Relaxed structures from a DFT study of the reaction O-GaMe2* + N2O → O-GaMe(OMe)* + N2 (oxidant's insertion; following O-H* + GaMe3 → O-GaMe2* + CH4; the grafted Ga is bonded to one O and one OH of the surface) on hydroxylated β-Ga2O3(010), with 5.8 terminal OH and 5.8 bridging OH per nm²

They can include metastable forms and reference structures, such as a clean host or a free molecule. Learned potentials proposed many of the starting structures, and made any amorphous part.

A slab (C2Ga49H37N2O89), relaxed in r2SCAN+rVV10 with the first 64 atoms held:
179
Lattice="11.595 0 0 -2.9132 11.8541 0 0 0 27.5" pbc="T T F"
H 0.086 2.013 6
H 5.876 2.017 6.003
H 3.481 5.823 6.08
H 9.279 5.826 6.08
H 0.776 6.104 6.14
H 6.575 6.106 6.142
H 3.143 9.469 6.338
H 8.938 9.467 6.337
O 2.661 6.245 6.366
O 8.458 6.245 6.366
O -0.102 5.953 6.536
O 5.697 5.956 6.538
O 2.764 10.25 6.752
O 8.56 10.249 6.75
O -0.211 1.915 6.909
O 5.583 1.913 6.912
H -0.789 7.461 7.334
H 5.008 7.463 7.335
H 4.661 0.448 7.402
H 10.461 0.448 7.402
H -1.98 11.414 7.382
H 3.818 11.414 7.382
H 4.384 3.201 7.571
H 10.173 3.206 7.567
Ga 0.117 4.928 8.009
Ga 5.914 4.929 8.009
Ga 2.827 6.977 7.999
Ga 8.624 6.977 8
O 1.466 0.061 8.066
O 7.262 0.062 8.067
O -1.32 7.886 8.054
O 4.476 7.888 8.054
O 1.3 11.826 8.138
O 7.098 11.827 8.137
O 1.547 3.789 8.156
O 7.344 3.789 8.156
O 4.306 3.982 8.152
O 10.102 3.982 8.155
O 1.374 8.075 8.206
O 7.172 8.075 8.206
Ga 1.709 9.922 8.244
Ga 7.506 9.922 8.244
Ga 1.116 1.959 8.26
Ga 6.912 1.959 8.261
Ga 2.921 4.041 9.534
Ga 8.717 4.042 9.535
Ga 4.236 1.048 9.644
Ga 10.034 1.049 9.644
O 2.686 2.036 9.598
O 8.483 2.036 9.598
O 0.06 5.902 9.586
O 5.857 5.903 9.587
O 2.857 5.961 9.554
O 8.654 5.961 9.554
Ga -0.03 7.827 9.558
Ga 5.768 7.827 9.558
O 0.17 9.834 9.603
O 5.967 9.835 9.604
Ga -1.381 10.825 9.586
Ga 4.416 10.825 9.586
O 2.834 9.941 9.747
O 8.632 9.941 9.747
O 0.026 1.931 9.768
O 5.823 1.93 9.769
O 4.153 3.977 11.048
O 9.948 3.988 11.048
O -1.296 7.878 11.045
O 4.507 7.878 11.039
O 1.544 3.848 11.137
O 7.34 3.853 11.127
Ga -0.031 4.842 11.073
Ga 5.762 4.845 11.079
Ga 2.897 7.005 11.067
Ga 8.694 6.995 11.087
O 1.328 8.014 11.14
O 7.127 8.008 11.142
O 4.275 0.043 11.186
O 10.072 0.045 11.184
Ga 1.329 1.874 11.219
Ga 7.128 1.874 11.215
Ga 1.548 9.986 11.209
Ga 7.349 9.988 11.21
O -1.399 11.817 11.154
O 4.395 11.817 11.152
O 8.576 2.066 12.646
Ga 2.997 4.04 12.571
Ga 8.778 4.057 12.559
O 0.055 5.909 12.575
O 5.846 5.893 12.593
O 2.814 5.953 12.577
O 8.615 5.971 12.618
Ga -0.144 7.819 12.574
Ga 5.678 7.806 12.565
O 0.085 9.798 12.65
O 5.896 9.79 12.643
Ga 4.352 1.062 12.723
Ga 10.154 1.068 12.722
O 0.177 1.921 12.742
O 5.961 1.935 12.74
O 2.779 2.061 12.657
O 2.708 9.937 12.742
O 8.507 9.937 12.742
Ga -1.482 10.816 12.705
Ga 4.326 10.802 12.696
O 4.293 3.994 14.017
O 10.093 4.021 13.99
O 4.385 7.852 14
O 7.431 3.907 14.145
Ga 0.087 4.904 14.097
Ga 5.874 4.892 14.131
Ga 2.802 6.962 14.109
O -1.426 7.832 14.057
O 4.286 0.031 14.247
O 10.059 0.031 14.236
Ga 7.22 1.915 14.223
O 1.63 3.903 14.187
Ga 8.592 6.912 14.212
O 1.243 7.949 14.155
O 7.044 7.934 14.2
Ga 1.441 9.957 14.22
Ga 7.236 9.953 14.223
O 4.375 11.84 14.225
Ga 1.429 1.9 14.258
O -1.409 11.833 14.252
Ga 3.206 4.013 15.548
Ga 9.013 4.015 15.508
Ga -0.273 7.849 15.53
Ga 5.481 7.843 15.534
O 2.836 2.16 15.624
O 8.596 2.176 15.619
O 2.819 5.904 15.633
O 0.071 5.97 15.632
O 0.046 9.695 15.581
O 5.81 9.711 15.568
O 0.074 1.911 15.662
O 5.908 1.965 15.743
O 5.867 5.939 15.671
O 8.534 9.932 15.712
Ga 4.264 1.035 15.804
Ga 10.027 1.031 15.794
O 8.66 5.867 15.754
O 2.739 9.903 15.754
Ga -1.4 10.807 15.787
Ga 4.383 10.825 15.769
H -0.054 2.738 16.181
H -0.4 5.408 16.306
H 3.375 6.428 16.3
H 6.477 1.583 16.447
H 5.334 5.44 16.361
H 2.186 10.344 16.446
H 8.012 10.339 16.444
O 10.469 3.97 16.751
O 4.27 7.598 16.927
O 4.299 4.306 17.019
H 3.664 8.345 16.998
O -1.312 7.728 17.145
O 7.303 0 17.272
H 4.748 3.521 17.343
H 6.993 8.735 17.297
O 1.515 11.84 17.276
O 7.275 11.842 17.263
Ga 8.641 6.659 17.509
O -1.22 11.422 17.473
O 1.479 7.829 17.635
H -1.344 8.579 17.601
H 0.623 11.685 17.642
H 10.239 3.964 17.684
H 6.409 11.721 17.68
H 0.924 0.074 17.76
H 3.563 11.727 17.759
C 7.29 7.976 18.018
N 1.407 6.76 18.139
H 6.392 7.479 18.39
N 1.331 5.745 18.612
H 8.548 4.359 18.748
C 8.993 5.341 18.935
H 7.726 8.524 18.862
H 10.054 5.215 19.163
H 8.517 5.72 19.843

A slab (C2Ga49H37N2O89), relaxed in r2SCAN+rVV10 with the first 64 atoms held:
179
Lattice="11.595 0 0 -2.9132 11.8541 0 0 0 27.5" pbc="T T F"
H 0.086 2.013 6
H 5.876 2.017 6.003
H 3.481 5.823 6.08
H 9.279 5.826 6.08
H 0.776 6.104 6.14
H 6.575 6.106 6.142
H 3.143 9.469 6.338
H 8.938 9.467 6.337
O 2.661 6.245 6.366
O 8.458 6.245 6.366
O -0.102 5.953 6.536
O 5.697 5.956 6.538
O 2.764 10.25 6.752
O 8.56 10.249 6.75
O -0.211 1.915 6.909
O 5.583 1.913 6.912
H -0.789 7.461 7.334
H 5.008 7.463 7.335
H 4.661 0.448 7.402
H 10.461 0.448 7.402
H -1.98 11.414 7.382
H 3.818 11.414 7.382
H 4.384 3.201 7.571
H 10.173 3.206 7.567
Ga 0.117 4.928 8.009
Ga 5.914 4.929 8.009
Ga 2.827 6.977 7.999
Ga 8.624 6.977 8
O 1.466 0.061 8.066
O 7.262 0.062 8.067
O -1.32 7.886 8.054
O 4.476 7.888 8.054
O 1.3 11.826 8.138
O 7.098 11.827 8.137
O 1.547 3.789 8.156
O 7.344 3.789 8.156
O 4.306 3.982 8.152
O 10.102 3.982 8.155
O 1.374 8.075 8.206
O 7.172 8.075 8.206
Ga 1.709 9.922 8.244
Ga 7.506 9.922 8.244
Ga 1.116 1.959 8.26
Ga 6.912 1.959 8.261
Ga 2.921 4.041 9.534
Ga 8.717 4.042 9.535
Ga 4.236 1.048 9.644
Ga 10.034 1.049 9.644
O 2.686 2.036 9.598
O 8.483 2.036 9.598
O 0.06 5.902 9.586
O 5.857 5.903 9.587
O 2.857 5.961 9.554
O 8.654 5.961 9.554
Ga -0.03 7.827 9.558
Ga 5.768 7.827 9.558
O 0.17 9.834 9.603
O 5.967 9.835 9.604
Ga -1.381 10.825 9.586
Ga 4.416 10.825 9.586
O 2.834 9.941 9.747
O 8.632 9.941 9.747
O 0.026 1.931 9.768
O 5.823 1.93 9.769
O 4.152 3.974 11.045
O -1.3 7.872 11.042
O 4.506 7.878 11.04
O 1.541 3.85 11.132
O 7.343 3.851 11.132
O 9.945 3.988 11.054
Ga -0.036 4.841 11.072
Ga 5.763 4.834 11.066
Ga 2.897 7.006 11.069
Ga 8.69 6.985 11.098
O 1.328 8.013 11.137
O 7.127 8.005 11.14
O 4.276 0.049 11.188
O 10.073 0.044 11.184
Ga 1.328 1.871 11.217
Ga 7.131 1.872 11.22
Ga 1.55 9.991 11.208
Ga 7.348 9.987 11.208
O -1.4 11.817 11.152
O 4.398 11.815 11.158
Ga 2.984 4.042 12.556
Ga 8.782 4.049 12.575
O 0.049 5.906 12.575
O 5.843 5.892 12.57
O 2.812 5.955 12.582
O 8.614 5.964 12.636
Ga -0.14 7.818 12.561
Ga 5.68 7.806 12.563
O 0.091 9.794 12.64
O 5.892 9.788 12.646
Ga 4.357 1.078 12.724
Ga 10.148 1.062 12.726
O 0.168 1.924 12.735
O 5.973 1.935 12.741
O 2.774 2.067 12.655
O 8.575 2.064 12.658
O 2.716 9.939 12.737
O 8.51 9.929 12.732
Ga -1.479 10.806 12.698
Ga 4.33 10.814 12.713
O 4.281 4.012 14.008
O 10.079 4.021 14.017
O -1.419 7.835 14.045
O 4.392 7.831 14.012
Ga 0.068 4.906 14.101
Ga 5.876 4.89 14.093
Ga 2.808 6.949 14.125
O 1.256 7.945 14.149
O 4.276 0.042 14.24
O 10.051 0.013 14.231
Ga 1.4 1.892 14.25
O 1.617 3.91 14.177
O 7.43 3.91 14.178
Ga 8.608 6.902 14.239
O 7.055 7.918 14.187
Ga 7.243 9.938 14.215
Ga 1.457 9.973 14.21
O -1.423 11.826 14.241
Ga 7.217 1.906 14.26
O 4.353 11.835 14.262
Ga 3.172 3.994 15.505
Ga 5.498 7.841 15.533
Ga -0.243 7.865 15.49
O 0.047 1.9 15.645
O 2.776 2.152 15.623
O 8.599 2.156 15.627
Ga 9.003 4.011 15.553
O 5.901 5.94 15.629
O 0.094 5.981 15.628
O 0.063 9.716 15.551
O 5.826 9.69 15.559
O 5.819 1.987 15.652
O 2.83 5.885 15.661
O 2.736 9.892 15.728
O 8.543 9.901 15.7
Ga 4.215 1.029 15.806
Ga 10.013 0.999 15.8
O 8.74 5.895 15.806
Ga -1.402 10.799 15.772
Ga 4.389 10.795 15.798
H -0.078 2.717 16.18
H 5.689 2.812 16.156
H -0.36 5.436 16.317
H 3.356 6.41 16.344
H 5.432 5.464 16.352
H 2.2 10.314 16.441
H 8.022 10.312 16.432
O 10.476 3.939 16.775
O 4.461 4.037 16.887
O 4.356 7.515 16.971
O -1.155 7.827 17.155
O 4.424 0 17.277
H 7.077 8.589 17.286
O 7.311 11.815 17.267
H 3.984 8.298 17.387
O 4.54 11.503 17.442
O 7.327 4.001 17.466
O -1.245 11.377 17.474
Ga 8.866 6.69 17.572
H -1.205 8.701 17.563
H 10.271 4.012 17.711
H 6.439 11.647 17.667
H 0.631 11.676 17.657
H 6.613 0.007 17.755
H 4.122 3.975 17.783
H -2.053 11.817 17.769
C 7.402 7.889 18.055
N 7.253 3.092 18.229
H 6.533 7.332 18.407
H 7.754 8.506 18.888
N 7.17 2.246 18.96
H -0.894 5.529 18.993
C 9.616 5.629 19.066
H 9.179 4.645 19.254
H 9.418 6.219 19.965

A slab (C2Ga49H37N2O89), relaxed in r2SCAN+rVV10 with the first 64 atoms held:
179
Lattice="11.595 0 0 -2.9132 11.8541 0 0 0 27.5" pbc="T T F"
H 0.086 2.013 6
H 5.876 2.017 6.003
H 3.481 5.823 6.08
H 9.279 5.826 6.08
H 0.776 6.104 6.14
H 6.575 6.106 6.142
H 3.143 9.469 6.338
H 8.938 9.467 6.337
O 2.661 6.245 6.366
O 8.458 6.245 6.366
O -0.102 5.953 6.536
O 5.697 5.956 6.538
O 2.764 10.25 6.752
O 8.56 10.249 6.75
O -0.211 1.915 6.909
O 5.583 1.913 6.912
H -0.789 7.461 7.334
H 5.008 7.463 7.335
H 4.661 0.448 7.402
H 10.461 0.448 7.402
H -1.98 11.414 7.382
H 3.818 11.414 7.382
H 4.384 3.201 7.571
H 10.173 3.206 7.567
Ga 0.117 4.928 8.009
Ga 5.914 4.929 8.009
Ga 2.827 6.977 7.999
Ga 8.624 6.977 8
O 1.466 0.061 8.066
O 7.262 0.062 8.067
O -1.32 7.886 8.054
O 4.476 7.888 8.054
O 1.3 11.826 8.138
O 7.098 11.827 8.137
O 1.547 3.789 8.156
O 7.344 3.789 8.156
O 4.306 3.982 8.152
O 10.102 3.982 8.155
O 1.374 8.075 8.206
O 7.172 8.075 8.206
Ga 1.709 9.922 8.244
Ga 7.506 9.922 8.244
Ga 1.116 1.959 8.26
Ga 6.912 1.959 8.261
Ga 2.921 4.041 9.534
Ga 8.717 4.042 9.535
Ga 4.236 1.048 9.644
Ga 10.034 1.049 9.644
O 2.686 2.036 9.598
O 8.483 2.036 9.598
O 0.06 5.902 9.586
O 5.857 5.903 9.587
O 2.857 5.961 9.554
O 8.654 5.961 9.554
Ga -0.03 7.827 9.558
Ga 5.768 7.827 9.558
O 0.17 9.834 9.603
O 5.967 9.835 9.604
Ga -1.381 10.825 9.586
Ga 4.416 10.825 9.586
O 2.834 9.941 9.747
O 8.632 9.941 9.747
O 0.026 1.931 9.768
O 5.823 1.93 9.769
O 4.152 3.975 11.045
O 9.948 3.986 11.048
O -1.299 7.877 11.043
O 4.504 7.879 11.039
O 1.541 3.849 11.132
O 7.341 3.849 11.13
Ga -0.034 4.841 11.071
Ga 5.763 4.835 11.067
Ga 2.896 7.005 11.071
Ga 8.691 6.991 11.091
O 1.328 8.015 11.139
O 7.126 8.009 11.14
O 4.275 0.046 11.189
O 10.072 0.045 11.184
Ga 1.33 1.871 11.217
Ga 7.129 1.869 11.221
Ga 1.551 9.991 11.211
Ga 7.347 9.988 11.208
O -1.397 11.816 11.152
O 4.398 11.813 11.158
Ga 2.988 4.041 12.56
Ga 8.781 4.047 12.562
O 0.053 5.911 12.57
O 5.847 5.897 12.568
O 2.811 5.955 12.584
O 8.614 5.962 12.621
Ga -0.141 7.82 12.566
Ga 5.675 7.81 12.564
O 5.89 9.791 12.646
Ga 4.357 1.068 12.73
Ga 10.152 1.062 12.727
O 0.173 1.919 12.736
O 5.972 1.926 12.742
O 2.778 2.064 12.657
O 8.578 2.063 12.656
O 0.088 9.793 12.653
O 2.711 9.942 12.744
O 8.507 9.935 12.737
Ga -1.48 10.81 12.7
Ga 4.326 10.814 12.715
O 4.293 4.01 14.003
O 10.097 4.023 13.992
O 4.385 7.83 14.01
Ga 0.087 4.91 14.094
Ga 5.884 4.894 14.092
Ga 2.803 6.943 14.133
O -1.425 7.829 14.051
O 10.05 0.022 14.239
O 1.629 3.91 14.172
O 7.434 3.905 14.16
Ga 8.595 6.904 14.215
O 1.251 7.942 14.161
O 7.05 7.927 14.184
Ga 7.239 9.945 14.219
Ga 1.453 9.963 14.224
O -1.417 11.829 14.245
O 4.271 0.034 14.25
Ga 1.409 1.897 14.252
Ga 7.218 1.907 14.258
O 4.361 11.839 14.261
Ga 3.206 3.993 15.514
Ga 9.033 4.012 15.517
Ga -0.267 7.848 15.509
Ga 5.488 7.844 15.532
O 0.048 1.914 15.64
O 2.788 2.163 15.629
O 8.598 2.18 15.637
O 5.908 5.944 15.628
O 0.092 5.976 15.629
O 0.053 9.693 15.585
O 5.819 9.694 15.558
O 5.833 1.964 15.654
O 2.839 5.874 15.668
O 2.743 9.902 15.729
O 8.545 9.907 15.703
Ga 4.22 1.027 15.815
Ga 10.013 1.013 15.806
O 8.693 5.872 15.769
Ga -1.4 10.803 15.777
Ga 4.392 10.812 15.805
H -0.072 2.736 16.168
H 5.766 2.747 16.231
H -0.356 5.424 16.323
H 5.424 5.451 16.337
H 3.378 6.411 16.342
H 8.025 10.326 16.432
H 2.206 10.292 16.457
O 10.488 3.971 16.764
O 4.533 4.043 16.87
O 4.344 7.499 16.961
O -1.222 7.747 17.173
O 4.392 -0.001 17.292
H 3.861 8.253 17.313
H 7.026 8.709 17.284
O 7.323 11.823 17.265
O 4.56 11.542 17.438
Ga 8.723 6.671 17.522
O -1.254 11.427 17.461
H -1.355 8.624 17.557
H 0.844 0.004 17.75
H 6.66 0.121 17.723
H 10.242 3.935 17.692
H 0.583 11.72 17.658
H 6.452 11.665 17.672
H 4.228 4.031 17.78
C 7.378 7.999 18.029
N 1.8 8.626 18.419
H 6.511 7.504 18.47
H 8.622 4.405 18.826
H 7.844 8.601 18.818
C 9.096 5.381 18.967
N 0.898 8.97 18.997
H 10.163 5.239 19.154
O -0.052 9.327 19.594
H 8.668 5.799 19.881

A slab (C2Ga49H37N2O89), relaxed in r2SCAN+rVV10 with the first 64 atoms held:
179
Lattice="11.595 0 0 -2.9132 11.8541 0 0 0 27.5" pbc="T T F"
H 0.086 2.013 6
H 5.876 2.017 6.003
H 3.481 5.823 6.08
H 9.279 5.826 6.08
H 0.776 6.104 6.14
H 6.575 6.106 6.142
H 3.143 9.469 6.338
H 8.938 9.467 6.337
O 2.661 6.245 6.366
O 8.458 6.245 6.366
O -0.102 5.953 6.536
O 5.697 5.956 6.538
O 2.764 10.25 6.752
O 8.56 10.249 6.75
O -0.211 1.915 6.909
O 5.583 1.913 6.912
H -0.789 7.461 7.334
H 5.008 7.463 7.335
H 4.661 0.448 7.402
H 10.461 0.448 7.402
H -1.98 11.414 7.382
H 3.818 11.414 7.382
H 4.384 3.201 7.571
H 10.173 3.206 7.567
Ga 0.117 4.928 8.009
Ga 5.914 4.929 8.009
Ga 2.827 6.977 7.999
Ga 8.624 6.977 8
O 1.466 0.061 8.066
O 7.262 0.062 8.067
O -1.32 7.886 8.054
O 4.476 7.888 8.054
O 1.3 11.826 8.138
O 7.098 11.827 8.137
O 1.547 3.789 8.156
O 7.344 3.789 8.156
O 4.306 3.982 8.152
O 10.102 3.982 8.155
O 1.374 8.075 8.206
O 7.172 8.075 8.206
Ga 1.709 9.922 8.244
Ga 7.506 9.922 8.244
Ga 1.116 1.959 8.26
Ga 6.912 1.959 8.261
Ga 2.921 4.041 9.534
Ga 8.717 4.042 9.535
Ga 4.236 1.048 9.644
Ga 10.034 1.049 9.644
O 2.686 2.036 9.598
O 8.483 2.036 9.598
O 0.06 5.902 9.586
O 5.857 5.903 9.587
O 2.857 5.961 9.554
O 8.654 5.961 9.554
Ga -0.03 7.827 9.558
Ga 5.768 7.827 9.558
O 0.17 9.834 9.603
O 5.967 9.835 9.604
Ga -1.381 10.825 9.586
Ga 4.416 10.825 9.586
O 2.834 9.941 9.747
O 8.632 9.941 9.747
O 0.026 1.931 9.768
O 5.823 1.93 9.769
O 4.152 3.974 11.045
O 9.948 3.986 11.048
O -1.298 7.877 11.044
O 4.504 7.88 11.038
O 1.541 3.848 11.133
O 7.341 3.849 11.129
Ga -0.034 4.841 11.071
Ga 5.762 4.835 11.067
Ga 2.896 7.007 11.067
Ga 8.692 6.993 11.088
O 1.328 8.016 11.14
O 7.127 8.01 11.139
O 4.274 0.046 11.189
O 10.073 0.046 11.185
Ga 1.33 1.87 11.218
Ga 7.129 1.869 11.22
Ga 1.551 9.99 11.213
Ga 7.347 9.99 11.209
O -1.399 11.815 11.154
O 4.397 11.813 11.158
Ga 2.987 4.04 12.559
Ga 8.78 4.049 12.561
O 0.055 5.912 12.57
O 5.846 5.897 12.57
O 2.812 5.954 12.578
O 8.613 5.964 12.617
Ga -0.141 7.822 12.57
Ga 5.677 7.811 12.56
O 5.891 9.792 12.644
Ga 4.356 1.066 12.73
Ga 10.15 1.065 12.727
O 0.173 1.921 12.737
O 5.97 1.927 12.74
O 2.777 2.062 12.659
O 8.577 2.065 12.655
O 0.088 9.793 12.653
O 2.711 9.941 12.748
O 8.507 9.936 12.738
Ga -1.479 10.811 12.705
Ga 4.325 10.814 12.716
O 4.29 4.01 14.004
O 10.094 4.028 13.992
O 4.388 7.831 14.005
Ga 0.086 4.912 14.094
Ga 5.881 4.893 14.093
Ga 2.803 6.948 14.12
O -1.421 7.824 14.055
O 10.048 0.027 14.239
O 1.628 3.911 14.175
O 7.431 3.906 14.156
Ga 8.596 6.906 14.211
O 1.251 7.942 14.163
O 7.049 7.926 14.184
Ga 1.451 9.961 14.231
Ga 7.238 9.951 14.218
O 4.272 0.033 14.251
Ga 1.406 1.895 14.254
Ga 7.215 1.909 14.257
O -1.42 11.827 14.252
O 4.357 11.841 14.26
Ga 3.199 3.992 15.514
Ga 9.026 4.015 15.515
Ga -0.268 7.848 15.523
Ga 5.5 7.844 15.523
O 0.044 1.919 15.642
O 5.825 1.973 15.648
O 2.784 2.16 15.63
O 8.594 2.184 15.637
O 5.899 5.939 15.636
O 0.092 5.97 15.636
O 0.047 9.692 15.581
O 5.816 9.698 15.551
O 2.847 5.882 15.657
O 2.741 9.902 15.75
O 8.538 9.911 15.703
Ga 4.217 1.029 15.814
Ga 10.01 1.017 15.808
O 8.676 5.871 15.761
Ga -1.404 10.799 15.787
Ga 4.391 10.817 15.806
H -0.072 2.741 16.17
H 5.772 2.747 16.237
H -0.384 5.409 16.309
H 5.414 5.446 16.343
H 3.421 6.418 16.305
H 8.018 10.327 16.434
H 2.204 10.329 16.461
O 10.482 3.983 16.761
O 4.508 4.054 16.883
O 4.333 7.532 16.949
O -1.275 7.726 17.155
H 3.799 8.304 17.164
H 6.984 8.733 17.299
O 1.509 11.846 17.278
O 7.319 11.827 17.267
O 4.564 11.557 17.433
Ga 8.669 6.673 17.512
O -1.248 11.413 17.474
H -1.306 8.581 17.604
H 6.652 0.108 17.729
H 10.247 3.957 17.692
O 1.527 7.811 17.712
H 0.63 11.678 17.664
H 6.448 11.673 17.674
H 0.859 0.008 17.759
H 4.185 4.021 17.787
C 7.338 8.01 18.031
N 1.519 6.716 18.153
H 6.471 7.526 18.483
N 1.512 5.671 18.566
H 8.559 4.379 18.766
H 7.825 8.601 18.817
C 9.012 5.359 18.945
H 10.074 5.225 19.166
H 8.548 5.749 19.854

A slab (C2Ga49H37O88), relaxed in r2SCAN+rVV10 with the first 64 atoms held:
176
Lattice="11.595 0 0 -2.9132 11.8541 0 0 0 27.5" pbc="T T F"
H 0.086 2.013 6
H 5.876 2.017 6.003
H 3.481 5.823 6.08
H 9.279 5.826 6.08
H 0.776 6.104 6.14
H 6.575 6.106 6.142
H 3.143 9.469 6.338
H 8.938 9.467 6.337
O 2.661 6.245 6.366
O 8.458 6.245 6.366
O -0.102 5.953 6.536
O 5.697 5.956 6.538
O 2.764 10.25 6.752
O 8.56 10.249 6.75
O -0.211 1.915 6.909
O 5.583 1.913 6.912
H -0.789 7.461 7.334
H 5.008 7.463 7.335
H 4.661 0.448 7.402
H 10.461 0.448 7.402
H -1.98 11.414 7.382
H 3.818 11.414 7.382
H 4.384 3.201 7.571
H 10.173 3.206 7.567
Ga 0.117 4.928 8.009
Ga 5.914 4.929 8.009
Ga 2.827 6.977 7.999
Ga 8.624 6.977 8
O 1.466 0.061 8.066
O 7.262 0.062 8.067
O -1.32 7.886 8.054
O 4.476 7.888 8.054
O 1.3 11.826 8.138
O 7.098 11.827 8.137
O 1.547 3.789 8.156
O 7.344 3.789 8.156
O 4.306 3.982 8.152
O 10.102 3.982 8.155
O 1.374 8.075 8.206
O 7.172 8.075 8.206
Ga 1.709 9.922 8.244
Ga 7.506 9.922 8.244
Ga 1.116 1.959 8.26
Ga 6.912 1.959 8.261
Ga 2.921 4.041 9.534
Ga 8.717 4.042 9.535
Ga 4.236 1.048 9.644
Ga 10.034 1.049 9.644
O 2.686 2.036 9.598
O 8.483 2.036 9.598
O 0.06 5.902 9.586
O 5.857 5.903 9.587
O 2.857 5.961 9.554
O 8.654 5.961 9.554
Ga -0.03 7.827 9.558
Ga 5.768 7.827 9.558
O 0.17 9.834 9.603
O 5.967 9.835 9.604
Ga -1.381 10.825 9.586
Ga 4.416 10.825 9.586
O 2.834 9.941 9.747
O 8.632 9.941 9.747
O 0.026 1.931 9.768
O 5.823 1.93 9.769
O 4.153 3.977 11.048
O 9.948 3.988 11.047
O -1.297 7.879 11.042
O 4.507 7.877 11.04
O 1.543 3.847 11.136
O 7.34 3.854 11.128
Ga -0.031 4.841 11.072
Ga 5.761 4.845 11.081
Ga 2.898 7.004 11.068
Ga 8.692 6.994 11.087
O 1.328 8.014 11.139
O 7.127 8.008 11.141
O 4.276 0.043 11.185
O 10.071 0.045 11.184
Ga 1.329 1.873 11.219
Ga 7.128 1.875 11.215
Ga 1.548 9.986 11.209
Ga 7.348 9.988 11.21
O -1.398 11.816 11.153
O 4.394 11.818 11.152
O 8.576 2.066 12.647
Ga 2.997 4.039 12.571
Ga 8.778 4.057 12.559
O 0.053 5.908 12.573
O 5.845 5.894 12.594
O 2.814 5.952 12.579
O 8.614 5.971 12.619
Ga -0.143 7.819 12.568
Ga 5.678 7.806 12.568
O 0.085 9.797 12.649
O 5.895 9.791 12.643
Ga 4.354 1.062 12.723
Ga 10.154 1.067 12.723
O 0.178 1.917 12.742
O 5.963 1.936 12.742
O 2.78 2.059 12.656
O 2.709 9.939 12.742
O 8.506 9.937 12.741
Ga -1.482 10.814 12.704
Ga 4.327 10.805 12.696
O 4.295 3.995 14.017
O 10.094 4.017 13.988
O -1.432 7.837 14.047
O 4.381 7.853 14
Ga 0.088 4.898 14.092
Ga 5.874 4.897 14.136
Ga 2.803 6.956 14.114
O 4.288 0.031 14.247
O 10.057 0.029 14.237
Ga 7.222 1.919 14.225
O 1.631 3.899 14.182
O 7.432 3.913 14.151
Ga 8.587 6.912 14.213
O 7.04 7.934 14.199
O 1.246 7.95 14.152
Ga 1.444 9.957 14.219
Ga 7.235 9.95 14.223
O 4.374 11.841 14.226
Ga 1.43 1.898 14.256
O -1.406 11.829 14.252
Ga 3.209 4.012 15.548
Ga 9.021 4.019 15.511
Ga -0.278 7.845 15.508
Ga 5.465 7.845 15.542
O 2.837 2.16 15.624
O 8.599 2.178 15.619
O 2.81 5.896 15.634
O 0.079 5.975 15.616
O 0.052 9.69 15.582
O 5.808 9.71 15.57
O 0.076 1.908 15.66
O 5.91 1.964 15.746
O 5.865 5.947 15.674
O 8.539 9.925 15.709
Ga 4.265 1.038 15.803
Ga 10.027 1.03 15.794
O 8.679 5.876 15.761
O 2.734 9.908 15.764
Ga -1.396 10.803 15.786
Ga 4.382 10.826 15.769
H -0.055 2.736 16.178
H -0.36 5.427 16.316
H 3.321 6.419 16.33
H 6.479 1.577 16.448
H 5.333 5.444 16.363
H 8.019 10.326 16.444
H 2.181 10.37 16.445
O 10.475 3.962 16.753
O 4.254 7.605 16.935
O 4.315 4.297 17.011
H 3.684 8.373 17.049
O -1.23 7.73 17.165
O 7.306 0.003 17.271
H 4.782 3.512 17.31
H 7.011 8.703 17.255
O 1.513 11.838 17.272
O 7.281 11.841 17.264
Ga 8.701 6.672 17.519
O -1.217 11.415 17.472
H -1.264 8.582 17.616
H 0.62 11.685 17.638
H 10.236 3.948 17.684
H 6.416 11.718 17.682
H 0.923 0.059 17.763
H 3.571 11.728 17.766
C 7.34 7.988 18.005
H 6.463 7.483 18.413
H 8.588 4.386 18.778
H 7.773 8.586 18.814
C 9.054 5.361 18.95
H 10.117 5.223 19.16
H 8.599 5.757 19.861
